Relaxed structures from a DFT study of Ni on Ti's site at the coherent twin boundary through the cations on (111) in TiN (Fm-3m)

They can include metastable forms and reference structures, such as a clean host or a free molecule. Learned potentials proposed many of the starting structures, and made any amorphous part.

A guest at one site (N126NiTi125, net moment 1.2 μB), relaxed in r2SCAN:
252
Lattice="8.9782 0 0 -4.4891 7.7754 0 0 0 34.3876" pbc="T T T"
Ti 1.498 0.865 1.149
Ti 5.987 3.457 1.146
Ti 1.498 6.048 1.135
Ti 4.491 0.867 1.153
Ti 7.484 0.866 1.153
Ti 0 3.457 1.153
Ti 2.996 3.456 1.153
Ti -1.495 6.047 1.153
Ti 4.492 6.048 1.153
N 0.002 1.729 2.371
N 2.994 1.728 2.37
N 5.986 1.73 2.368
N -1.495 4.32 2.367
N 1.498 4.317 2.367
N 4.491 4.319 2.368
N -2.991 6.913 2.371
N -0.002 6.914 2.367
N 2.997 6.914 2.364
Ti 0.007 0.004 3.592
Ti 2.985 0.007 3.592
Ti 1.499 2.582 3.592
Ti 4.492 2.593 3.588
Ti 7.477 2.595 3.585
Ti 0.007 5.187 3.583
Ti 2.99 5.19 3.577
Ti 5.986 5.178 3.585
Ti 1.501 7.769 3.577
N 1.498 0.865 4.83
N 4.487 0.867 4.819
N 7.484 0.868 4.82
N -0.001 3.454 4.82
N 2.994 3.452 4.819
N 5.987 3.457 4.823
N -1.498 6.047 4.82
N 4.494 6.047 4.82
N 1.502 6.051 4.79
Ti 5.984 1.732 6.034
Ti -1.5 4.318 6.045
Ti 1.498 4.344 6.016
Ti 4.492 4.316 6.034
Ti 0.022 6.9 6.016
Ti 2.968 6.897 6.018
Ti 0.018 1.728 6.057
Ti 2.969 1.714 6.086
Ti -2.983 6.927 6.057
N -1.489 2.588 7.236
N 1.506 2.648 7.203
N 4.478 2.585 7.238
N -2.992 5.192 7.236
N -0.001 5.183 7.228
N 2.991 5.185 7.228
N 4.438 7.746 7.208
N -1.443 7.756 7.203
N 1.497 7.773 7.228
Ni 1.239 0.715 8.524
Ti 4.493 0.836 8.524
Ti 7.454 0.845 8.524
Ti 0.029 3.457 8.524
Ti 2.971 3.473 8.524
Ti 5.982 3.453 8.524
Ti 1.488 6.043 8.524
Ti 4.459 6.033 8.524
Ti -1.481 6.072 8.524
N -1.489 2.588 9.812
N 1.506 2.648 9.845
N 4.478 2.585 9.81
N -2.992 5.192 9.812
N -0.001 5.183 9.82
N 2.991 5.185 9.821
N 4.438 7.746 9.841
N -1.443 7.756 9.845
N 1.497 7.773 9.821
Ti 0.018 1.728 10.991
Ti 2.969 1.714 10.962
Ti 5.984 1.732 11.014
Ti -1.5 4.318 11.003
Ti 1.498 4.344 11.033
Ti 4.492 4.316 11.014
Ti -2.983 6.927 10.991
Ti 0.022 6.9 11.033
Ti 2.968 6.897 11.031
N 1.498 0.865 12.219
N 4.487 0.867 12.229
N 7.484 0.868 12.229
N -0.001 3.454 12.229
N 2.994 3.452 12.229
N 5.987 3.457 12.225
N -1.498 6.047 12.229
N 4.494 6.047 12.229
N 1.502 6.051 12.258
Ti 0.007 0.004 13.456
Ti 2.985 0.007 13.457
Ti 1.499 2.582 13.457
Ti 4.492 2.593 13.461
Ti 7.477 2.595 13.464
Ti 0.007 5.187 13.465
Ti 2.99 5.19 13.471
Ti 5.986 5.178 13.464
Ti 1.501 7.769 13.471
N 0.002 1.729 14.677
N 2.994 1.728 14.679
N 5.986 1.73 14.681
N -1.495 4.32 14.681
N 1.498 4.317 14.682
N 4.491 4.319 14.681
N -2.991 6.913 14.677
N -0.002 6.914 14.682
N 2.997 6.914 14.684
Ti 1.498 0.865 15.9
Ti 4.491 0.867 15.895
Ti 7.484 0.866 15.895
Ti 0 3.457 15.896
Ti 2.996 3.456 15.895
Ti 5.987 3.457 15.902
Ti -1.495 6.047 15.896
Ti 1.498 6.048 15.914
Ti 4.492 6.048 15.895
N 0.001 0.001 17.121
N 2.995 0 17.121
N 5.987 0.003 17.122
N -1.494 2.592 17.122
N 1.498 2.593 17.121
N 4.49 2.592 17.122
N -2.991 5.185 17.122
N 0 5.184 17.122
N 2.996 5.183 17.122
Ti 0.001 1.729 18.346
Ti 2.994 1.729 18.346
Ti 5.987 1.726 18.344
Ti -1.493 4.322 18.344
Ti 1.497 4.32 18.346
Ti 4.488 4.321 18.344
Ti -2.991 6.912 18.346
Ti 0 6.912 18.346
Ti 2.995 6.912 18.347
N 1.498 0.865 19.562
N 4.491 0.865 19.563
N 7.484 0.865 19.563
N 0.001 3.456 19.563
N 2.994 3.457 19.563
N 5.987 3.457 19.561
N -1.495 6.049 19.563
N 1.498 6.048 19.561
N 4.491 6.049 19.563
Ti 0.002 0.001 20.777
Ti 2.994 0.001 20.777
Ti 5.987 0.001 20.778
Ti -1.495 2.593 20.778
Ti 1.498 2.592 20.777
Ti 4.491 2.593 20.778
Ti -2.991 5.184 20.778
Ti 0.002 5.184 20.778
Ti 2.994 5.184 20.778
N 0.002 1.729 22.015
N 2.994 1.729 22.015
N 5.987 1.729 22.015
N -1.495 4.321 22.015
N 1.498 4.32 22.015
N 4.49 4.32 22.015
N -2.991 6.913 22.015
N 0.001 6.912 22.015
N 2.994 6.912 22.015
Ti 1.498 0.865 23.235
Ti 4.491 0.865 23.235
Ti 7.483 0.865 23.234
Ti 0.001 3.456 23.235
Ti 2.994 3.457 23.235
Ti 5.987 3.457 23.234
Ti -1.495 6.048 23.235
Ti 1.498 6.048 23.236
Ti 4.49 6.048 23.234
N 0.001 0.001 24.424
N 2.994 0.001 24.424
N 5.987 0.001 24.424
N -1.495 2.593 24.424
N 1.498 2.593 24.424
N 4.491 2.593 24.424
N -2.991 5.184 24.424
N 0.001 5.184 24.424
N 2.994 5.184 24.424
Ti 0.001 1.729 25.718
Ti 2.994 1.729 25.718
Ti 5.987 1.729 25.718
Ti -1.495 4.321 25.718
Ti 1.498 4.32 25.718
Ti 4.491 4.32 25.718
Ti -2.991 6.912 25.718
Ti 0.001 6.912 25.718
Ti 2.994 6.912 25.718
N 0.001 0.001 27.012
N 2.994 0.001 27.012
N 5.987 0.001 27.012
N -1.495 2.593 27.012
N 1.498 2.593 27.012
N 4.491 2.593 27.012
N -2.991 5.184 27.012
N 0.001 5.184 27.012
N 2.994 5.184 27.012
Ti 1.498 0.865 28.201
Ti 4.491 0.865 28.201
Ti 7.483 0.865 28.202
Ti 0.001 3.456 28.201
Ti 2.994 3.457 28.201
Ti 5.987 3.457 28.202
Ti -1.495 6.048 28.201
Ti 1.498 6.048 28.2
Ti 4.49 6.048 28.202
N 0.002 1.729 29.421
N 2.994 1.729 29.421
N 5.987 1.729 29.421
N -1.495 4.321 29.421
N 1.498 4.32 29.421
N 4.49 4.32 29.421
N -2.991 6.913 29.421
N 0.001 6.912 29.421
N 2.994 6.912 29.421
Ti 0.002 0.001 30.659
Ti 2.994 0.001 30.659
Ti 5.987 0.001 30.658
Ti -1.495 2.593 30.658
Ti 1.498 2.592 30.659
Ti 4.491 2.593 30.658
Ti -2.991 5.184 30.658
Ti 0.002 5.184 30.658
Ti 2.994 5.184 30.658
N 1.498 0.865 31.874
N 4.491 0.865 31.873
N 7.484 0.865 31.873
N 0.001 3.456 31.873
N 2.994 3.457 31.873
N 5.987 3.457 31.875
N -1.495 6.049 31.873
N 1.498 6.048 31.875
N 4.491 6.049 31.873
Ti 0.001 1.729 33.09
Ti 2.994 1.729 33.09
Ti 5.987 1.726 33.092
Ti -1.493 4.322 33.092
Ti 1.497 4.32 33.09
Ti 4.488 4.321 33.092
Ti -2.991 6.912 33.09
Ti 0 6.912 33.09
Ti 2.995 6.912 33.089
N 0.001 0.001 34.315
N 2.995 0 34.315
N 5.987 0.003 34.314
N -1.494 2.592 34.314
N 1.498 2.593 34.315
N 4.49 2.592 34.314
N -2.991 5.185 34.314
N 0 5.184 34.314
N 2.996 5.183 34.314

A guest at one site (N126NiTi125), relaxed in r2SCAN:
252
Lattice="8.9782 0 0 -4.4891 7.7754 0 0 0 34.3876" pbc="T T T"
Ti 1.497 0.865 1.149
Ti 4.488 0.865 1.149
Ti 7.482 0.857 1.148
Ti -0.007 3.46 1.146
Ti 2.993 3.454 1.149
Ti 5.992 3.46 1.146
Ti -1.496 6.04 1.146
Ti 1.503 6.051 1.148
Ti 4.483 6.051 1.148
N 0.005 1.735 2.37
N 2.993 1.728 2.368
N 5.98 1.735 2.37
N -1.496 4.32 2.381
N 1.492 4.311 2.37
N 4.493 4.311 2.37
N -2.984 6.912 2.37
N -0.009 6.912 2.37
N 2.993 6.911 2.36
Ti 2.993 5.203 3.545
Ti 1.513 7.766 3.545
Ti 4.472 7.766 3.545
Ti 1.495 2.592 3.605
Ti 4.49 2.592 3.605
Ti 7.482 2.581 3.593
Ti 0.01 5.189 3.593
Ti 5.976 5.189 3.593
Ti -1.496 7.774 3.605
N 1.414 0.816 4.783
N 4.572 0.816 4.783
N 7.482 0.863 4.822
N 0.006 3.452 4.833
N 5.98 3.452 4.833
N 2.993 3.551 4.783
N 1.497 6.048 4.822
N 4.489 6.048 4.822
N -1.496 6.054 4.833
Ni 2.993 1.728 5.477
Ti 2.993 6.911 6.01
Ti 0.055 1.737 6.078
Ti 5.931 1.737 6.078
Ti -1.496 4.32 6.055
Ti 1.516 4.268 6.078
Ti 4.469 4.268 6.078
Ti -2.958 6.955 6.078
Ti -0.035 6.955 6.078
N 0.004 0.002 7.237
N 5.981 0.002 7.237
N 7.482 2.58 7.231
N 0.01 5.189 7.231
N 2.993 5.179 7.237
N 5.976 5.189 7.231
N 1.452 2.617 7.28
N 4.533 2.617 7.28
N -1.496 7.725 7.28
Ti 1.516 0.875 8.507
Ti 4.47 0.875 8.507
Ti 7.482 0.853 8.524
Ti 2.993 3.433 8.507
Ti 1.506 6.053 8.524
Ti 4.48 6.053 8.524
Ti -0.022 3.469 8.556
Ti 6.008 3.469 8.556
Ti -1.496 6.022 8.556
N 0.003 0.002 9.825
N 5.982 0.002 9.825
N 1.491 2.595 9.828
N 4.494 2.595 9.828
N 7.482 2.587 9.829
N 0.004 5.186 9.829
N 2.993 5.18 9.825
N 5.981 5.186 9.829
N -1.496 7.77 9.828
Ti -0.001 1.725 10.998
Ti 2.993 1.728 11.013
Ti 5.986 1.725 10.998
Ti -1.496 4.32 11.037
Ti 1.498 4.321 10.998
Ti 4.487 4.321 10.998
Ti -2.995 6.912 10.998
Ti 0.002 6.912 10.998
Ti 2.993 6.911 11.026
N 1.495 0.863 12.23
N 4.49 0.863 12.23
N 7.482 0.865 12.232
N 0.002 3.454 12.232
N 2.993 3.457 12.23
N 5.983 3.454 12.232
N 1.495 6.047 12.232
N 4.49 6.047 12.232
N -1.496 6.05 12.232
Ti 0.003 0.002 13.471
Ti 5.982 0.002 13.471
Ti 1.493 2.594 13.469
Ti 4.493 2.594 13.469
Ti 7.482 2.585 13.474
Ti 0.005 5.187 13.474
Ti 2.993 5.18 13.471
Ti 5.98 5.187 13.474
Ti -1.496 7.771 13.469
N 0.001 1.728 14.684
N 2.993 1.728 14.679
N 5.985 1.728 14.684
N -1.496 4.32 14.68
N 1.497 4.319 14.684
N 4.489 4.319 14.684
N -2.992 6.912 14.684
N 0 6.912 14.684
N 2.993 6.911 14.681
Ti 1.496 0.863 15.897
Ti 4.49 0.863 15.897
Ti 7.482 0.865 15.899
Ti 0 3.456 15.899
Ti 2.993 3.457 15.897
Ti 5.985 3.456 15.899
Ti -1.496 6.048 15.899
Ti 1.496 6.047 15.899
Ti 4.49 6.047 15.899
N 0 0 17.124
N 2.993 0.001 17.124
N 5.986 0 17.124
N -1.496 2.592 17.124
N 1.497 2.592 17.124
N 4.489 2.592 17.124
N -2.992 5.183 17.124
N -0.001 5.183 17.124
N 2.993 5.184 17.124
Ti 0 1.728 18.349
Ti 2.993 1.728 18.349
Ti 5.985 1.728 18.349
Ti -1.496 4.32 18.349
Ti 1.497 4.319 18.349
Ti 4.489 4.319 18.349
Ti -2.993 6.912 18.349
Ti 0 6.912 18.349
Ti 2.993 6.911 18.349
N 1.496 0.864 19.564
N 4.489 0.864 19.564
N 7.482 0.864 19.565
N 0 3.456 19.564
N 2.993 3.456 19.564
N 5.986 3.456 19.564
N -1.496 6.047 19.564
N 1.496 6.048 19.565
N 4.489 6.048 19.565
Ti 0 0 20.778
Ti 2.993 0.001 20.777
Ti 5.986 0 20.778
Ti -1.496 2.592 20.778
Ti 1.497 2.592 20.777
Ti 4.489 2.592 20.777
Ti -2.993 5.183 20.778
Ti 0 5.183 20.778
Ti 2.993 5.184 20.778
N 0 1.728 22.016
N 2.993 1.728 22.017
N 5.985 1.728 22.016
N -1.496 4.32 22.017
N 1.496 4.32 22.016
N 4.489 4.32 22.016
N -2.993 6.911 22.016
N 0 6.911 22.016
N 2.993 6.911 22.017
Ti 1.497 0.864 23.237
Ti 4.489 0.864 23.237
Ti 7.482 0.863 23.237
Ti 0 3.456 23.236
Ti 2.993 3.455 23.237
Ti 5.986 3.456 23.236
Ti -1.496 6.047 23.236
Ti 1.497 6.048 23.237
Ti 4.489 6.048 23.237
N 0 0 24.425
N 2.993 0 24.424
N 5.986 0 24.425
N -1.496 2.592 24.425
N 1.496 2.592 24.424
N 4.489 2.592 24.424
N -2.993 5.184 24.425
N 0 5.184 24.425
N 2.993 5.184 24.425
Ti 0.001 1.728 25.718
Ti 2.993 1.728 25.718
Ti 5.985 1.728 25.718
Ti -1.496 4.32 25.72
Ti 1.496 4.319 25.718
Ti 4.489 4.319 25.718
Ti -2.992 6.912 25.718
Ti 0 6.912 25.718
Ti 2.993 6.911 25.719
N 0.001 0 27.013
N 2.993 0.001 27.012
N 5.985 0 27.013
N -1.496 2.592 27.013
N 1.497 2.591 27.012
N 4.489 2.591 27.012
N -2.993 5.184 27.013
N 0 5.184 27.013
N 2.993 5.183 27.013
Ti 1.497 0.864 28.203
Ti 4.489 0.864 28.203
Ti 7.482 0.864 28.199
Ti 0.001 3.455 28.2
Ti 2.993 3.456 28.203
Ti 5.984 3.455 28.2
Ti -1.496 6.049 28.2
Ti 1.497 6.048 28.199
Ti 4.489 6.048 28.199
N -0.001 1.729 29.42
N 2.993 1.728 29.418
N 5.986 1.729 29.42
N -1.496 4.32 29.419
N 1.495 4.32 29.42
N 4.49 4.32 29.42
N -2.992 6.91 29.42
N 0 6.91 29.42
N 2.993 6.911 29.421
Ti 0.001 0.001 30.658
Ti 2.993 0.003 30.659
Ti 5.984 0.001 30.658
Ti 1.499 2.59 30.659
Ti 4.486 2.59 30.659
Ti 7.482 2.589 30.662
Ti 0.002 5.185 30.662
Ti 2.993 5.182 30.658
Ti 5.983 5.185 30.662
N 1.495 0.863 31.874
N 4.491 0.863 31.874
N 7.482 0.864 31.874
N 0 3.456 31.871
N 2.993 3.457 31.874
N 5.986 3.456 31.871
N -1.496 6.047 31.871
N 1.496 6.048 31.874
N 4.489 6.048 31.874
Ti 0 1.733 33.09
Ti 2.993 1.728 33.088
Ti 5.986 1.733 33.09
Ti -1.496 4.32 33.087
Ti 1.492 4.317 33.09
Ti 4.493 4.317 33.09
Ti -2.988 6.909 33.09
Ti -0.004 6.909 33.09
Ti 2.993 6.911 33.079
N 0.001 0.001 34.306
N 2.993 0 34.316
N 5.984 0.001 34.306
N -1.496 2.591 34.312
N 1.496 2.592 34.316
N 4.489 2.592 34.316
N -2.993 5.184 34.312
N 0.001 5.184 34.312
N 2.993 5.182 34.306

A guest at one site (N126NiTi125), relaxed in r2SCAN:
252
Lattice="8.9782 0 0 -4.4891 7.7754 0 0 0 34.3876" pbc="T T T"
Ni 1.496 0.864 0.57
Ti 5.985 3.456 1.147
Ti 1.496 6.048 1.123
Ti 4.446 0.867 1.177
Ti 7.525 0.867 1.177
Ti 0.019 3.417 1.177
Ti 2.974 3.417 1.177
Ti -1.521 6.084 1.177
Ti 4.513 6.084 1.177
N -0.037 1.749 2.428
N 3.03 1.749 2.428
N 5.985 1.725 2.371
N -1.494 4.321 2.371
N 1.496 4.32 2.374
N 4.487 4.321 2.371
N -2.993 6.868 2.428
N 0 6.911 2.374
N 2.993 6.911 2.374
Ti 0.032 0.018 3.551
Ti 2.961 0.018 3.551
Ti 1.496 2.555 3.551
Ti 4.526 2.613 3.623
Ti 7.445 2.613 3.623
Ti 5.985 5.141 3.623
Ti 0.006 5.187 3.582
Ti 2.987 5.187 3.582
Ti 1.496 7.769 3.582
N 1.496 0.864 4.829
N 4.487 0.861 4.826
N 7.484 0.861 4.826
N 0.004 3.455 4.826
N 2.989 3.455 4.826
N 1.496 6.048 4.825
N -1.495 6.051 4.826
N 4.488 6.051 4.826
N 5.985 3.456 4.862
Ti 5.985 1.743 6.048
Ti -1.509 4.312 6.048
Ti 1.496 4.324 6.046
Ti 4.502 4.312 6.048
Ti 0.004 6.909 6.046
Ti 2.989 6.909 6.046
Ti 0.002 1.726 6.052
Ti 2.99 1.726 6.052
Ti -2.993 6.914 6.052
N 0 0 7.234
N 2.993 0 7.234
N 5.985 0 7.234
N -1.492 2.589 7.24
N 1.496 2.592 7.234
N 4.485 2.589 7.24
N -2.993 5.189 7.24
N 0 5.184 7.234
N 2.993 5.184 7.234
Ti 1.496 0.864 8.529
Ti 4.489 0.862 8.528
Ti 7.482 0.862 8.528
Ti 0.002 3.457 8.528
Ti 2.991 3.457 8.528
Ti 5.985 3.456 8.537
Ti -1.494 6.048 8.528
Ti 1.496 6.048 8.533
Ti 4.487 6.048 8.528
N 0 0 9.823
N 2.993 0 9.823
N 5.985 0 9.823
N -1.495 2.591 9.825
N 1.496 2.592 9.823
N 4.487 2.591 9.825
N -2.993 5.185 9.825
N 0 5.184 9.823
N 2.993 5.184 9.823
Ti -0.001 1.728 11.011
Ti 2.994 1.728 11.011
Ti 5.985 1.728 11.012
Ti -1.496 4.32 11.012
Ti 1.496 4.32 11.013
Ti 4.489 4.32 11.012
Ti -2.993 6.911 11.011
Ti 0 6.911 11.013
Ti 2.992 6.911 11.013
N 1.496 0.864 12.23
N 4.489 0.864 12.232
N 7.482 0.864 12.232
N 0 3.455 12.232
N 2.993 3.455 12.232
N 5.985 3.456 12.231
N -1.497 6.048 12.232
N 1.496 6.048 12.231
N 4.49 6.048 12.232
Ti 0 0 13.469
Ti 2.992 0 13.469
Ti -1.497 2.592 13.469
Ti 1.496 2.591 13.469
Ti 4.489 2.592 13.469
Ti -2.993 5.183 13.469
Ti 0.001 5.184 13.469
Ti 2.992 5.184 13.469
Ti 1.496 7.774 13.469
N 0 1.728 14.683
N 2.993 1.728 14.683
N 5.985 1.728 14.683
N -1.496 4.32 14.683
N 1.496 4.32 14.683
N 4.489 4.32 14.683
N -2.993 6.911 14.683
N 0 6.912 14.683
N 2.993 6.912 14.683
Ti 1.496 0.864 15.898
Ti 4.489 0.864 15.898
Ti 7.482 0.864 15.898
Ti 0 3.456 15.898
Ti 2.993 3.456 15.898
Ti 5.985 3.456 15.899
Ti -1.496 6.047 15.898
Ti 1.496 6.048 15.899
Ti 4.489 6.047 15.898
N 0 0 17.123
N 2.993 0 17.123
N 5.985 0 17.123
N -1.496 2.592 17.123
N 1.496 2.592 17.123
N 4.489 2.592 17.123
N -2.993 5.184 17.123
N 0 5.184 17.123
N 2.993 5.184 17.123
Ti 0 1.728 18.348
Ti 2.993 1.728 18.348
Ti 5.985 1.728 18.347
Ti -1.496 4.32 18.347
Ti 1.496 4.32 18.348
Ti 4.489 4.32 18.347
Ti -2.993 6.911 18.348
Ti 0 6.911 18.348
Ti 2.992 6.911 18.348
N 1.496 0.864 19.563
N 4.489 0.864 19.563
N 7.482 0.864 19.563
N 0 3.456 19.563
N 2.993 3.456 19.563
N 5.985 3.456 19.563
N -1.496 6.048 19.563
N 1.496 6.048 19.564
N 4.489 6.048 19.563
Ti 0.001 0 20.777
Ti 2.992 0 20.777
Ti 5.985 0 20.777
Ti -1.497 2.592 20.778
Ti 1.496 2.591 20.777
Ti 4.489 2.592 20.778
Ti -2.993 5.183 20.778
Ti 0 5.183 20.777
Ti 2.993 5.183 20.777
N 0 1.728 22.015
N 2.993 1.728 22.015
N 5.985 1.728 22.015
N -1.496 4.32 22.015
N 1.496 4.32 22.015
N 4.489 4.32 22.015
N -2.993 6.911 22.015
N 0 6.911 22.015
N 2.992 6.911 22.015
Ti 1.496 0.864 23.234
Ti 4.489 0.865 23.234
Ti 7.482 0.865 23.234
Ti -0.001 3.456 23.234
Ti 2.993 3.456 23.234
Ti 5.985 3.456 23.233
Ti -1.497 6.047 23.234
Ti 1.496 6.048 23.237
Ti 4.49 6.047 23.234
N 0 0 24.423
N 2.993 0 24.423
N 5.985 0 24.423
N -1.497 2.592 24.422
N 1.496 2.592 24.423
N 4.489 2.592 24.422
N -2.993 5.183 24.422
N 0 5.184 24.423
N 2.992 5.184 24.423
Ti 0.001 1.727 25.716
Ti 2.992 1.727 25.716
Ti 5.985 1.727 25.718
Ti -1.496 4.32 25.718
Ti 1.496 4.319 25.717
Ti 4.488 4.32 25.718
Ti -2.993 6.912 25.716
Ti -0.001 6.912 25.717
Ti 2.993 6.912 25.717
N 2.994 0 27.012
N 5.985 0 27.011
N 8.977 0 27.012
N -1.497 2.592 27.009
N 1.496 2.593 27.012
N 4.49 2.592 27.009
N -2.993 5.183 27.009
N 0 5.184 27.011
N 2.993 5.184 27.011
Ti 1.496 0.864 28.196
Ti 4.489 0.868 28.2
Ti 7.482 0.868 28.2
Ti -0.004 3.454 28.2
Ti 2.996 3.454 28.2
Ti 5.985 3.456 28.202
Ti -1.5 6.046 28.2
Ti 1.496 6.048 28.191
Ti 4.493 6.046 28.2
N 0.001 1.727 29.42
N 2.992 1.727 29.42
N 5.985 1.726 29.417
N -1.495 4.32 29.417
N 1.496 4.318 29.413
N 4.488 4.32 29.417
N -2.993 6.913 29.42
N -0.001 6.912 29.413
N 2.994 6.912 29.413
Ti 0.001 0.001 30.656
Ti 2.992 0.001 30.656
Ti 1.496 2.591 30.656
Ti 4.496 2.596 30.654
Ti 7.475 2.596 30.654
Ti 0.004 5.186 30.654
Ti 2.989 5.186 30.654
Ti 5.985 5.176 30.654
Ti 1.496 7.771 30.654
N 1.496 0.864 31.87
N 4.484 0.871 31.873
N 7.487 0.871 31.873
N -0.003 3.448 31.873
N 2.996 3.448 31.873
N 5.985 3.456 31.881
N -1.505 6.049 31.873
N 1.496 6.048 31.863
N 4.497 6.049 31.873
Ti -0.006 1.731 33.105
Ti 2.999 1.731 33.105
Ti 5.985 1.718 33.095
Ti -1.488 4.325 33.095
Ti 1.496 4.339 33.051
Ti 4.48 4.325 33.095
Ti -2.993 6.905 33.105
Ti 0.017 6.902 33.051
Ti 2.976 6.902 33.051
N 5.985 0.003 34.319
N -1.492 2.59 34.322
N 4.485 2.59 34.322
N 1.496 2.681 34.285
N -2.993 5.188 34.322
N -0.003 5.182 34.319
N 2.996 5.182 34.319
N -1.419 7.731 34.285
N 4.412 7.731 34.285
